Relaxed surfaces of TlHoTe2 (R-3m)

Miller indices refer to the conventional cell with roughly a = 4.4 Å, c = 24.3 Å. A slab's termination, or an adsorbate's site, needn't be the most stable one. Unless it was free, the lattice is the bulk crystal's, which may come from another functional.

A (0001) slab (4 Ho, 8 Te and 4 Tl atoms), relaxed in r2SCAN+rVV10:
16
Lattice="4.3837 0 0 0 7.5927 0 0 0 31.5233" pbc="T T F"
Tl 0 0.051 8.051
Te 0 2.562 9.974
Te 2.192 6.301 9.975
Ho 2.192 1.282 11.676
Ho 0 5.04 11.746
Te 0 7.588 13.429
Te 2.192 3.795 13.463
Tl 2.192 6.354 15.726
Tl 0 2.504 15.797
Te 2.192 1.27 18.094
Te 0 5.063 18.06
Ho 2.192 3.818 19.777
Ho 0 7.576 19.847
Te 0 2.557 21.548
Te 2.192 6.296 21.549
Tl 2.192 1.214 23.472

A (10-17) slab (12 Ho, 24 Te and 12 Tl atoms), relaxed in r2SCAN+rVV10:
48
Lattice="8.7673 0 0 -2.1918 11.9976 0 0 0 30.7025" pbc="T T F"
Tl 6.572 11.632 7.907
Te 0.002 9.387 8.535
Te 4.382 9.38 8.533
Ho 2.187 7.363 9.232
Te 0.003 5.295 9.292
Te 4.38 5.302 9.305
Ho 6.579 7.387 9.25
Tl 2.217 2.892 10.208
Tl 6.548 2.883 10.247
Te -0.001 0.321 11.083
Te 4.383 0.314 11.057
Ho 0.017 10.253 11.496
Ho 4.365 10.251 11.492
Te 2.19 8.123 12.045
Te 6.576 8.146 12.062
Tl -0.009 5.593 12.68
Tl 4.391 5.6 12.694
Te 2.186 3.105 13.614
Te 6.581 3.107 13.635
Ho 4.388 0.993 14.038
Ho -0.004 0.998 14.099
Te -0.001 10.905 14.491
Te 4.384 10.9 14.49
Tl 2.187 8.404 15.349
Tl 6.58 8.414 15.353
Te 0.001 5.913 16.211
Te 4.383 5.917 16.212
Ho 2.196 3.822 16.604
Ho 6.572 3.827 16.665
Te 0.006 1.715 17.089
Te 4.379 1.714 17.068
Tl 0.009 11.224 18.022
Tl 4.376 11.218 18.008
Te 2.191 8.672 18.641
Te 6.577 8.694 18.657
Ho -0.017 6.564 19.207
Ho 4.402 6.567 19.211
Te 2.193 4.499 19.62
Te 6.576 4.507 19.646
Tl -0.026 1.928 20.495
Tl 4.411 1.937 20.455
Te -0.003 11.522 21.411
Te 4.387 11.516 21.397
Ho 2.188 9.431 21.452
Ho 6.58 9.455 21.47
Te -0.002 7.431 22.167
Te 4.386 7.437 22.169
Tl 2.195 5.186 22.795

A (0001) slab (6 Ho, 12 Te and 6 Tl atoms), relaxed in r2SCAN+rVV10 with the first 10 atoms held:
24
Lattice="4.3837 0 0 0 7.5927 0 0 0 39.6149" pbc="T T F"
Tl 0 2.531 15.762
Tl 2.192 6.327 15.762
Te 2.192 1.265 18.075
Te 0 5.062 18.075
Ho 0 0 19.807
Ho 2.192 3.796 19.807
Te 0 2.531 21.54
Te 2.192 6.327 21.54
Tl 2.192 1.265 23.853
Tl 0 5.062 23.853
Tl 0 0.058 8.05
Te 0 2.562 9.981
Te 2.192 6.302 9.972
Ho 2.192 1.278 11.683
Ho 0 5.046 11.742
Te 0 7.587 13.437
Te 2.192 3.8 13.457
Te 0 0.006 26.178
Te 2.192 3.793 26.158
Ho 0 2.546 27.873
Ho 2.192 6.315 27.932
Te 2.192 1.291 29.643
Te 0 5.031 29.634
Tl 0 7.535 31.565
